Relaxed structures from a DFT study of Cr on Ti's site in TiO2 (I41/amd)

They can include metastable forms and reference structures, such as a clean host or a free molecule. Learned potentials proposed many of the starting structures, and made any amorphous part.

A periodic cell (CrO108Ti53, charge +1, net moment 1 μB), relaxed in HSE06:
162
Lattice="-3.7593 7.5187 9.5863 -7.5187 3.7593 -9.5863 -13.1577 -1.8797 4.7931" pbc="T T T"
Ti -9.392 3.834 -7.229
O -11.276 3.793 -6.775
O -7.52 3.791 -6.774
O -13.156 3.755 -5.214
O -9.4 3.794 -5.226
Ti -15.038 3.76 -4.783
Ti -11.269 3.795 -4.799
Ti -7.528 3.763 -4.798
O -18.784 1.877 -4.367
O -15.038 1.878 -4.371
O -11.271 1.894 -4.37
O -7.531 1.885 -4.372
O -3.761 1.872 -4.371
O -11.287 5.645 -4.366
O -7.506 5.641 -4.368
O -18.786 3.76 -2.813
O -15.033 3.756 -2.813
O -11.274 3.76 -2.81
O -7.525 3.758 -2.814
O -11.288 7.523 -2.811
Ti -18.798 1.872 -2.389
Ti -15.042 1.873 -2.398
Ti -11.291 1.886 -2.377
Ti -7.549 1.881 -2.396
Ti -3.83 1.857 -2.401
Ti -15.03 5.635 -2.394
Ti -11.278 5.636 -2.382
Ti -7.518 5.633 -2.392
O -16.913 1.876 -1.972
O -13.157 1.876 -1.975
O -9.399 1.874 -1.973
O -5.638 1.882 -1.971
O -16.91 5.637 -1.969
O -13.156 5.646 -1.971
O -9.396 5.647 -1.972
O -3.738 1.834 -0.417
O -18.797 1.867 -0.418
O -15.035 1.873 -0.418
O -11.278 1.878 -0.419
O -7.515 1.88 -0.415
O -18.784 5.643 -0.407
O -15.03 5.638 -0.41
O -11.276 5.644 -0.415
O -7.513 5.632 -0.415
O -11.278 9.425 -0.419
Ti -16.917 1.873 0
Ti -13.168 1.884 0.007
Ti -9.395 1.877 0.013
Ti -5.639 1.873 0.026
Ti -20.622 5.64 0.017
Ti -16.893 5.642 0.011
Ti -9.393 5.643 0.004
Ti -13.151 5.675 0.012
Ti -13.159 9.487 0.001
O -13.148 -0.006 0.419
O -9.398 -0.005 0.421
O -5.648 -0.001 0.423
O -1.879 0.094 0.392
O -16.92 3.751 0.423
O -13.148 3.762 0.424
O -9.399 3.759 0.424
O -5.621 3.753 0.423
O -16.909 7.523 0.417
O -9.398 7.521 0.42
O -13.156 7.55 0.411
O -1.88 1.945 1.934
O -13.157 9.461 1.944
O -16.889 1.864 1.985
O -13.188 1.869 1.983
O -9.406 1.876 1.979
O -5.653 1.88 1.979
O -20.665 5.639 1.982
O -16.916 5.642 1.979
O -9.407 5.641 1.98
O -5.659 5.636 1.973
O -13.152 5.663 1.974
O -16.919 9.403 1.977
O -9.403 9.401 1.981
Ti -13.085 -0.018 2.391
Ti -9.369 -0.004 2.402
Ti -5.626 -0.01 2.403
Ti -16.915 3.742 2.386
Ti -13.159 3.759 2.374
Ti -9.406 3.762 2.393
Ti -5.651 3.763 2.394
Ti -20.678 7.518 2.404
Ti -16.919 7.517 2.392
Ti -9.404 7.521 2.396
Ti -13.154 7.551 2.362
O -11.282 0.003 2.824
O -7.523 0.001 2.82
O -18.79 3.754 2.818
O -15.035 3.802 2.788
O -11.288 3.762 2.815
O -7.529 3.759 2.822
O -3.777 3.771 2.828
O -22.555 7.516 2.82
O -18.795 7.527 2.815
O -11.285 7.545 2.808
O -7.521 7.521 2.813
O -15.031 7.557 2.805
O -15.037 -0.036 2.892
O -13.179 -0.047 4.376
O -9.404 -0.002 4.378
O -16.901 3.72 4.373
O -13.173 3.723 4.372
O -9.412 3.753 4.377
O -5.653 3.759 4.385
O -20.672 7.514 4.376
O -16.909 7.527 4.367
O -13.16 7.539 4.363
O -9.405 7.515 4.371
Cr -15.038 0.113 4.661
Ti -11.281 -0.006 4.822
Ti -18.793 3.757 4.789
Ti -11.295 3.76 4.792
Ti -7.55 3.76 4.799
Ti -3.816 3.773 4.806
Ti -15.038 3.911 4.76
Ti -22.553 7.521 4.795
Ti -18.79 7.52 4.789
Ti -11.292 7.525 4.787
Ti -7.528 7.512 4.782
Ti -15.028 7.599 4.77
O -15.036 1.702 4.978
O -11.296 1.875 5.217
O -7.522 1.878 5.219
O -18.775 5.634 5.205
O -11.302 5.639 5.205
O -7.525 5.638 5.211
O -3.755 5.637 5.211
O -15.033 5.66 5.175
O -15.037 3.681 6.665
O -11.264 3.76 6.766
O -7.523 3.761 6.774
O -18.79 7.513 6.768
O -15.037 7.503 6.764
O -11.281 7.52 6.767
O -7.521 7.517 6.765
Ti -11.263 1.887 7.188
Ti -18.8 5.635 7.18
Ti -15.033 5.645 7.201
Ti -11.272 5.641 7.183
Ti -7.513 5.633 7.192
Ti -3.759 5.635 7.201
Ti -15.034 1.849 7.31
O -13.141 1.889 7.621
O -16.911 5.604 7.594
O -13.164 5.608 7.596
O -9.401 5.642 7.609
O -5.639 5.66 7.603
O -15.037 5.631 9.141
O -15.038 1.863 9.163
O -18.794 5.638 9.159
O -11.284 5.641 9.161
O -7.519 5.665 9.166
Ti -16.932 5.637 9.578
Ti -13.149 5.635 9.586
Ti -9.397 5.644 9.583
O -13.161 3.758 10.008
O -16.916 5.638 11.554
O -13.165 5.639 11.562

A periodic cell (CrO108Ti53, net moment 2 μB), relaxed in HSE06:
162
Lattice="-3.7593 7.5187 9.5863 -7.5187 3.7593 -9.5863 -13.1577 -1.8797 4.7931" pbc="T T T"
Ti -9.4 3.755 -7.195
O -11.278 3.746 -6.773
O -7.52 3.764 -6.771
O -13.157 3.746 -5.215
O -9.4 3.747 -5.215
Ti -11.278 3.719 -4.792
Ti -15.035 3.756 -4.794
Ti -7.521 3.757 -4.796
O -18.799 1.882 -4.378
O -15.049 1.872 -4.38
O -11.282 1.866 -4.379
O -7.521 1.876 -4.374
O -3.754 1.88 -4.372
O -11.278 5.623 -4.382
O -7.524 5.637 -4.374
O -11.278 3.746 -2.824
O -18.797 3.759 -2.814
O -15.045 3.753 -2.822
O -7.515 3.756 -2.818
O -11.279 7.482 -2.805
Ti -18.798 1.875 -2.404
Ti -15.039 1.87 -2.4
Ti -11.28 1.878 -2.388
Ti -7.517 1.876 -2.397
Ti -3.758 1.881 -2.396
Ti -15.037 5.632 -2.399
Ti -11.278 5.645 -2.369
Ti -7.521 5.634 -2.398
O -16.921 1.873 -1.978
O -13.162 1.883 -1.978
O -9.398 1.876 -1.974
O -5.639 1.878 -1.975
O -16.92 5.641 -1.979
O -13.164 5.621 -1.973
O -9.394 5.619 -1.97
O -18.799 1.874 -0.422
O -15.04 1.882 -0.422
O -11.281 1.884 -0.42
O -7.518 1.878 -0.417
O -3.762 1.882 -0.415
O -18.8 5.64 -0.418
O -15.041 5.638 -0.419
O -11.279 5.635 -0.418
O -7.517 5.636 -0.417
O -11.279 9.397 -0.436
Ti -16.923 1.882 -0.001
Ti -13.165 1.917 0.002
Ti -9.398 1.882 0.001
Ti -5.641 1.88 0.003
Ti -1.89 1.882 0.006
Ti -20.681 5.64 0.002
Ti -16.921 5.643 -0.002
Ti -9.392 5.64 0.004
Ti -5.641 5.641 0
Ti -13.169 5.655 0.002
Ti -13.113 9.403 -0.02
Ti -9.445 9.398 -0.021
O -13.158 0.013 0.414
O -9.399 0 0.419
O -5.626 -0.003 0.415
O -1.875 0.004 0.416
O -16.918 3.76 0.418
O -13.16 3.766 0.418
O -9.397 3.758 0.425
O -5.637 3.76 0.425
O -16.906 7.523 0.41
O -13.156 7.519 0.413
O -9.401 7.515 0.417
O -16.926 1.883 1.975
O -13.16 1.89 1.973
O -9.394 1.881 1.978
O -5.638 1.878 1.979
O -1.89 1.881 1.982
O -20.692 5.638 1.976
O -16.925 5.643 1.972
O -13.163 5.642 1.975
O -9.39 5.64 1.98
O -5.636 5.642 1.978
O -16.917 9.397 1.967
O -13.144 9.397 1.962
O -9.415 9.397 1.963
Ti -13.158 -0.012 2.427
Ti -9.398 -0.001 2.397
Ti -5.637 -0.006 2.393
Ti -16.919 3.761 2.394
Ti -13.156 3.754 2.406
Ti -9.393 3.758 2.401
Ti -5.631 3.761 2.399
Ti -20.709 7.519 2.392
Ti -16.928 7.523 2.393
Ti -13.161 7.519 2.395
Ti -9.396 7.521 2.394
O -15.044 0.021 2.825
O -11.274 0.02 2.824
O -7.518 -0.004 2.814
O -18.799 3.764 2.817
O -15.041 3.764 2.818
O -11.275 3.765 2.82
O -7.512 3.758 2.823
O -3.761 3.759 2.828
O -22.617 7.52 2.78
O -18.814 7.522 2.804
O -15.043 7.521 2.815
O -11.278 7.515 2.817
O -7.516 7.529 2.82
O -20.707 7.514 4.342
O -13.159 0.005 4.378
O -9.395 0 4.376
O -16.92 3.76 4.373
O -13.159 3.757 4.374
O -9.396 3.756 4.378
O -5.63 3.772 4.385
O -16.931 7.512 4.364
O -13.163 7.513 4.371
O -9.398 7.52 4.374
Ti -11.27 0.002 4.797
Ti -3.762 3.679 4.82
Ti -15.043 3.757 4.794
Ti -11.276 3.761 4.796
Ti -7.516 3.76 4.797
Ti -18.819 7.517 4.774
Ti -15.046 7.502 4.787
Ti -11.281 7.516 4.79
Ti -7.521 7.52 4.794
O -15.041 1.883 5.22
O -11.277 1.882 5.217
O -7.51 1.877 5.211
O -18.808 5.64 5.211
O -15.042 5.636 5.215
O -11.276 5.638 5.213
O -7.515 5.639 5.209
O -3.759 5.639 5.33
O -15.043 3.761 6.774
O -11.284 3.761 6.774
O -7.509 3.757 6.77
O -18.801 7.516 6.764
O -15.044 7.514 6.77
O -11.277 7.517 6.77
O -7.509 7.52 6.771
Cr -3.76 5.639 7.098
Ti -15.044 1.884 7.196
Ti -11.281 1.879 7.192
Ti -18.791 5.64 7.192
Ti -15.041 5.639 7.2
Ti -11.269 5.639 7.194
Ti -7.486 5.638 7.186
O -13.165 1.876 7.615
O -16.918 5.645 7.62
O -13.159 5.644 7.616
O -9.385 5.639 7.598
O -5.581 5.64 7.572
O -7.489 5.64 9.135
O -15.047 1.895 9.179
O -18.79 5.625 9.175
O -15.044 5.624 9.177
O -11.266 5.64 9.164
Ti -13.153 5.64 9.584
Ti -9.378 5.639 9.568
Ti -16.92 5.719 9.61
O -13.156 3.761 10
O -13.172 5.64 11.562
O -16.92 5.674 11.576

A periodic cell (CrO108Ti53, charge -1, net moment 3 μB), relaxed in HSE06:
162
Lattice="-3.7593 7.5187 9.5863 -7.5187 3.7593 -9.5863 -13.1577 -1.8797 4.7931" pbc="T T T"
Ti -9.402 3.746 -7.198
O -11.278 3.759 -6.773
O -7.519 3.76 -6.774
O -13.155 3.751 -5.212
O -9.397 3.75 -5.216
Ti -15.035 3.757 -4.792
Ti -11.276 3.767 -4.785
Ti -7.521 3.759 -4.798
O -18.789 1.88 -4.379
O -15.03 1.876 -4.373
O -11.273 1.872 -4.375
O -7.517 1.877 -4.375
O -3.759 1.884 -4.374
O -11.276 5.629 -4.377
O -7.519 5.633 -4.375
O -11.279 3.748 -2.821
O -18.801 3.757 -2.818
O -15.045 3.756 -2.817
O -7.516 3.756 -2.819
O -11.279 7.481 -2.804
Ti -18.796 1.868 -2.406
Ti -15.033 1.874 -2.396
Ti -11.281 1.887 -2.4
Ti -7.519 1.876 -2.397
Ti -3.76 1.879 -2.396
Ti -15.039 5.636 -2.396
Ti -7.516 5.635 -2.396
Ti -11.279 5.663 -2.395
O -16.919 1.878 -1.978
O -13.159 1.879 -1.978
O -9.398 1.878 -1.976
O -5.643 1.884 -1.974
O -16.923 5.635 -1.976
O -13.166 5.625 -1.975
O -9.391 5.625 -1.972
O -18.798 1.876 -0.424
O -15.04 1.884 -0.42
O -11.279 1.886 -0.419
O -7.52 1.881 -0.419
O -3.764 1.878 -0.417
O -18.8 5.637 -0.419
O -15.044 5.641 -0.419
O -11.278 5.643 -0.417
O -7.514 5.638 -0.417
O -11.278 9.398 -0.414
Ti -16.921 1.882 -0.003
Ti -13.159 1.873 0.009
Ti -9.403 1.883 0
Ti -5.643 1.882 0.004
Ti -1.882 1.881 0.002
Ti -20.681 5.639 0.003
Ti -16.921 5.643 0.001
Ti -13.16 5.64 0
Ti -9.399 5.642 -0.001
Ti -5.639 5.64 0.007
Ti -13.14 9.398 -0.034
Ti -9.419 9.398 -0.036
O -13.159 0.009 0.418
O -9.401 0.005 0.42
O -5.644 0.001 0.422
O -1.886 0.001 0.415
O -16.92 3.76 0.42
O -13.161 3.765 0.417
O -9.397 3.761 0.421
O -5.636 3.759 0.425
O -16.924 7.518 0.42
O -13.165 7.52 0.413
O -9.391 7.518 0.415
O -16.922 1.882 1.975
O -13.158 1.892 1.973
O -9.395 1.884 1.977
O -5.638 1.88 1.98
O -1.884 1.878 1.977
O -20.663 5.63 1.974
O -16.917 5.638 1.977
O -13.159 5.643 1.974
O -9.397 5.641 1.976
O -5.641 5.639 1.982
O -16.917 9.399 1.979
O -13.154 9.399 1.971
O -9.404 9.398 1.972
Ti -13.158 -0.026 2.399
Ti -9.396 0 2.397
Ti -5.634 -0.005 2.398
Ti -16.915 3.759 2.399
Ti -13.157 3.752 2.392
Ti -9.394 3.763 2.398
Ti -5.628 3.758 2.407
Ti -20.701 7.518 2.396
Ti -16.925 7.52 2.401
Ti -13.161 7.522 2.388
Ti -9.394 7.527 2.391
O -15.046 0.016 2.821
O -11.272 0.016 2.821
O -7.516 0.007 2.818
O -18.794 3.756 2.821
O -15.038 3.763 2.819
O -11.277 3.766 2.817
O -7.518 3.762 2.819
O -3.76 3.764 2.823
O -22.519 7.519 2.805
O -18.786 7.518 2.823
O -15.035 7.521 2.816
O -11.277 7.519 2.813
O -7.518 7.522 2.817
O -13.158 -0.003 4.378
O -9.394 -0.005 4.376
O -16.915 3.757 4.376
O -13.157 3.755 4.375
O -9.399 3.755 4.374
O -5.64 3.751 4.381
O -20.667 7.515 4.378
O -16.91 7.513 4.377
O -13.155 7.514 4.371
O -9.399 7.52 4.37
Ti -11.278 -0.001 4.791
Ti -15.036 3.762 4.8
Ti -11.281 3.761 4.794
Ti -7.519 3.759 4.796
Ti -3.76 3.779 4.831
Ti -18.805 7.515 4.786
Ti -15.039 7.519 4.794
Ti -11.282 7.517 4.788
Ti -7.521 7.52 4.792
O -15.04 1.88 5.217
O -11.275 1.879 5.213
O -7.515 1.875 5.212
O -18.788 5.637 5.218
O -15.034 5.635 5.217
O -11.274 5.638 5.213
O -7.517 5.639 5.21
O -3.76 5.639 5.209
O -15.039 3.758 6.774
O -11.285 3.758 6.77
O -7.536 3.752 6.767
O -18.797 7.517 6.775
O -15.041 7.515 6.772
O -11.282 7.518 6.769
O -7.536 7.526 6.767
Ti -15.047 1.875 7.197
Ti -11.283 1.874 7.19
Ti -18.784 5.641 7.2
Ti -15.042 5.642 7.199
Ti -11.272 5.637 7.196
Ti -7.493 5.639 7.189
Cr -3.76 5.639 7.19
O -13.161 1.877 7.611
O -16.918 5.634 7.617
O -13.163 5.639 7.614
O -9.412 5.638 7.614
O -5.677 5.639 7.597
O -15.038 1.871 9.173
O -18.799 5.644 9.173
O -15.039 5.646 9.175
O -11.285 5.641 9.17
O -7.529 5.64 9.17
Ti -16.918 5.621 9.622
Ti -13.159 5.641 9.587
Ti -9.393 5.64 9.579
O -13.162 3.758 10.004
O -13.144 5.646 11.562
O -16.918 5.676 11.577

A periodic cell (CrO108Ti53, charge +1, net moment 1 μB), relaxed in DD-r2SCAN (16.6% exact exchange):
162
Lattice="-3.7584 7.5168 9.5413 -7.5168 3.7584 -9.5413 -13.1544 -1.8792 4.7706" pbc="T T T"
Ti -9.391 3.831 -7.191
O -11.274 3.787 -6.749
O -7.518 3.785 -6.749
O -13.153 3.751 -5.182
O -9.397 3.79 -5.195
Ti -15.034 3.757 -4.761
Ti -11.267 3.788 -4.776
Ti -7.525 3.759 -4.776
O -18.779 1.875 -4.353
O -15.034 1.875 -4.358
O -11.268 1.891 -4.357
O -7.53 1.882 -4.358
O -3.759 1.87 -4.356
O -11.284 5.641 -4.354
O -7.505 5.637 -4.355
O -18.782 3.757 -2.792
O -15.029 3.754 -2.793
O -11.271 3.757 -2.791
O -7.522 3.755 -2.794
O -11.284 7.519 -2.792
Ti -18.793 1.869 -2.377
Ti -15.038 1.87 -2.387
Ti -11.287 1.882 -2.368
Ti -7.546 1.878 -2.385
Ti -3.827 1.856 -2.389
Ti -15.026 5.632 -2.383
Ti -11.275 5.633 -2.373
Ti -7.517 5.63 -2.382
O -16.909 1.873 -1.97
O -13.154 1.873 -1.973
O -9.397 1.871 -1.971
O -5.637 1.88 -1.966
O -16.907 5.634 -1.967
O -13.153 5.642 -1.97
O -9.394 5.643 -1.971
O -3.736 1.835 -0.404
O -18.793 1.864 -0.408
O -15.031 1.872 -0.409
O -11.276 1.875 -0.41
O -7.514 1.877 -0.406
O -18.781 5.64 -0.4
O -15.027 5.634 -0.402
O -11.273 5.641 -0.407
O -7.512 5.629 -0.407
O -11.276 9.422 -0.41
Ti -16.912 1.871 0
Ti -13.164 1.882 0.007
Ti -9.395 1.874 0.013
Ti -5.639 1.87 0.027
Ti -20.623 5.636 0.014
Ti -16.892 5.638 0.01
Ti -9.392 5.639 0.004
Ti -5.635 5.632 -0.003
Ti -13.148 5.67 0.011
Ti -13.156 9.477 -0.001
O -13.146 -0.007 0.412
O -9.397 -0.006 0.413
O -5.647 -0.003 0.415
O -1.879 0.1 0.38
O -16.917 3.748 0.414
O -5.622 3.75 0.414
O -13.144 3.76 0.415
O -9.397 3.756 0.415
O -16.905 7.518 0.407
O -13.153 7.548 0.4
O -9.397 7.517 0.411
O -1.88 1.935 1.935
O -13.153 9.456 1.939
O -16.883 1.862 1.983
O -13.186 1.868 1.981
O -9.405 1.874 1.977
O -5.652 1.877 1.977
O -20.662 5.636 1.978
O -16.913 5.638 1.977
O -9.405 5.638 1.978
O -5.657 5.633 1.971
O -13.15 5.661 1.971
O -16.917 9.398 1.974
O -9.399 9.396 1.978
Ti -13.085 -0.018 2.382
Ti -9.368 -0.006 2.391
Ti -5.625 -0.012 2.392
Ti -16.912 3.74 2.375
Ti -13.156 3.758 2.364
Ti -9.404 3.759 2.383
Ti -5.65 3.76 2.384
Ti -20.673 7.514 2.392
Ti -16.915 7.513 2.381
Ti -13.151 7.549 2.351
Ti -9.402 7.517 2.385
O -11.28 0.002 2.806
O -7.521 -0.001 2.8
O -18.786 3.752 2.798
O -15.032 3.799 2.769
O -11.286 3.76 2.795
O -7.527 3.756 2.802
O -3.774 3.768 2.804
O -22.55 7.513 2.8
O -18.791 7.522 2.794
O -11.282 7.542 2.788
O -7.519 7.518 2.793
O -15.028 7.553 2.784
O -15.034 -0.029 2.876
O -13.157 7.534 4.348
O -13.178 -0.045 4.366
O -9.402 -0.004 4.365
O -16.898 3.711 4.36
O -13.17 3.714 4.359
O -9.409 3.75 4.363
O -5.65 3.757 4.37
O -20.667 7.509 4.362
O -16.906 7.522 4.353
O -9.402 7.511 4.358
Cr -15.036 0.105 4.647
Ti -15.034 3.896 4.739
Ti -15.025 7.588 4.749
Ti -11.278 -0.008 4.8
Ti -11.291 3.757 4.77
Ti -7.545 3.756 4.776
Ti -3.809 3.769 4.782
Ti -22.548 7.517 4.773
Ti -18.786 7.516 4.766
Ti -11.288 7.52 4.765
Ti -7.525 7.508 4.761
O -15.033 1.707 4.981
O -15.029 5.653 5.144
O -11.291 1.872 5.186
O -7.519 1.876 5.187
O -18.77 5.63 5.173
O -11.301 5.635 5.173
O -7.524 5.635 5.18
O -3.752 5.635 5.18
O -15.034 3.687 6.647
O -11.262 3.757 6.741
O -7.521 3.758 6.75
O -18.786 7.509 6.742
O -15.034 7.499 6.736
O -11.278 7.516 6.742
O -7.514 7.514 6.742
Ti -18.795 5.632 7.147
Ti -11.27 5.637 7.149
Ti -11.261 1.884 7.155
Ti -15.031 5.637 7.166
Ti -7.512 5.63 7.158
Ti -3.758 5.632 7.166
Ti -15.031 1.847 7.262
O -13.141 1.887 7.575
O -16.908 5.603 7.553
O -13.161 5.607 7.555
O -9.398 5.639 7.566
O -5.638 5.654 7.561
O -15.034 1.861 9.123
O -18.79 5.634 9.123
O -15.035 5.628 9.106
O -11.281 5.637 9.125
O -7.517 5.664 9.13
Ti -16.927 5.634 9.534
Ti -13.148 5.633 9.541
Ti -9.396 5.64 9.538
O -13.159 3.755 9.954
O -16.916 5.636 11.509
O -13.163 5.636 11.515

A periodic cell (CrO108Ti53, net moment 2 μB), relaxed in DD-r2SCAN (16.6% exact exchange):
162
Lattice="-3.7584 7.5168 9.5413 -7.5168 3.7584 -9.5413 -13.1544 -1.8792 4.7706" pbc="T T T"
Ti -9.397 3.756 -7.16
O -11.274 3.746 -6.747
O -7.518 3.765 -6.745
O -13.153 3.747 -5.182
O -9.397 3.748 -5.182
Ti -11.274 3.722 -4.767
Ti -15.031 3.756 -4.771
Ti -7.518 3.757 -4.772
O -18.794 1.882 -4.363
O -15.045 1.873 -4.365
O -11.279 1.867 -4.363
O -7.518 1.877 -4.359
O -3.752 1.881 -4.357
O -11.274 5.623 -4.366
O -7.522 5.637 -4.359
O -11.274 3.747 -2.802
O -18.791 3.759 -2.793
O -15.041 3.754 -2.8
O -7.512 3.756 -2.797
O -11.276 7.484 -2.783
Ti -18.793 1.876 -2.391
Ti -15.035 1.871 -2.387
Ti -11.276 1.878 -2.376
Ti -7.515 1.877 -2.384
Ti -3.756 1.882 -2.384
Ti -15.033 5.632 -2.387
Ti -11.275 5.645 -2.358
Ti -7.518 5.634 -2.386
O -16.916 1.873 -1.975
O -13.158 1.883 -1.974
O -9.395 1.877 -1.971
O -5.637 1.879 -1.971
O -16.915 5.641 -1.975
O -13.16 5.62 -1.969
O -9.391 5.619 -1.967
O -18.793 1.875 -0.412
O -15.036 1.883 -0.412
O -11.277 1.884 -0.409
O -7.516 1.879 -0.407
O -3.76 1.882 -0.405
O -18.794 5.64 -0.408
O -15.037 5.637 -0.409
O -11.276 5.635 -0.407
O -7.515 5.635 -0.407
O -11.275 9.396 -0.431
Ti -16.918 1.883 0
Ti -13.161 1.915 0.004
Ti -9.395 1.883 0.002
Ti -5.639 1.881 0.004
Ti -1.888 1.883 0.007
Ti -20.674 5.64 0.004
Ti -16.916 5.643 -0.001
Ti -9.39 5.64 0.005
Ti -5.639 5.641 0.001
Ti -13.164 5.654 0.003
Ti -13.11 9.402 -0.019
Ti -9.442 9.397 -0.02
O -13.155 0.014 0.408
O -9.396 0.001 0.412
O -5.624 -0.001 0.408
O -1.873 0.006 0.408
O -16.913 3.761 0.41
O -13.156 3.766 0.411
O -9.394 3.758 0.417
O -5.635 3.76 0.417
O -16.901 7.522 0.403
O -13.152 7.518 0.406
O -9.398 7.515 0.409
O -16.922 1.884 1.974
O -13.156 1.89 1.972
O -9.391 1.881 1.977
O -5.635 1.879 1.979
O -1.89 1.882 1.981
O -20.686 5.637 1.975
O -16.92 5.643 1.971
O -13.159 5.642 1.975
O -9.387 5.64 1.979
O -5.635 5.641 1.977
O -16.912 9.396 1.966
O -13.14 9.397 1.96
O -9.414 9.396 1.961
Ti -13.154 -0.01 2.416
Ti -9.395 0.001 2.387
Ti -5.635 -0.004 2.383
Ti -16.914 3.762 2.384
Ti -13.152 3.755 2.395
Ti -9.39 3.758 2.39
Ti -5.629 3.762 2.389
Ti -20.702 7.518 2.381
Ti -16.923 7.523 2.383
Ti -13.157 7.519 2.385
Ti -9.393 7.521 2.384
O -15.039 0.023 2.806
O -11.27 0.021 2.805
O -7.515 -0.003 2.795
O -18.794 3.765 2.798
O -15.036 3.764 2.799
O -11.272 3.765 2.801
O -7.51 3.758 2.804
O -3.759 3.762 2.809
O -22.61 7.519 2.761
O -18.809 7.521 2.785
O -15.039 7.521 2.796
O -11.275 7.514 2.798
O -7.514 7.529 2.801
O -20.701 7.514 4.33
O -13.155 0.007 4.367
O -9.392 0.002 4.363
O -16.915 3.76 4.361
O -13.155 3.758 4.362
O -9.393 3.756 4.366
O -5.628 3.774 4.373
O -16.927 7.512 4.352
O -13.159 7.513 4.358
O -9.395 7.52 4.361
Ti -11.267 0.003 4.775
Ti -3.76 3.684 4.799
Ti -15.038 3.757 4.772
Ti -11.273 3.762 4.774
Ti -7.514 3.76 4.776
Ti -18.814 7.516 4.754
Ti -15.042 7.503 4.767
Ti -11.278 7.516 4.768
Ti -7.519 7.519 4.773
O -15.037 1.884 5.19
O -11.274 1.883 5.187
O -7.507 1.878 5.181
O -18.802 5.64 5.181
O -15.038 5.636 5.185
O -11.272 5.638 5.183
O -7.514 5.639 5.179
O -3.758 5.639 5.296
O -7.506 3.757 6.747
O -18.795 7.516 6.74
O -15.04 7.513 6.746
O -11.273 7.516 6.746
O -7.506 7.52 6.747
O -15.037 3.762 6.75
O -11.28 3.761 6.75
Cr -3.758 5.638 7.068
Ti -15.04 1.885 7.163
Ti -11.278 1.879 7.159
Ti -18.785 5.639 7.16
Ti -15.037 5.638 7.167
Ti -11.266 5.639 7.161
Ti -7.485 5.638 7.153
O -5.579 5.639 7.531
O -13.16 1.876 7.573
O -16.913 5.643 7.579
O -13.154 5.645 7.575
O -9.381 5.639 7.557
O -15.042 1.897 9.144
O -18.784 5.623 9.14
O -15.039 5.623 9.143
O -11.262 5.64 9.129
O -7.487 5.64 9.101
Ti -13.149 5.64 9.54
Ti -9.375 5.639 9.525
Ti -16.915 5.714 9.567
O -13.151 3.761 9.948
O -13.167 5.64 11.516
O -16.915 5.671 11.53
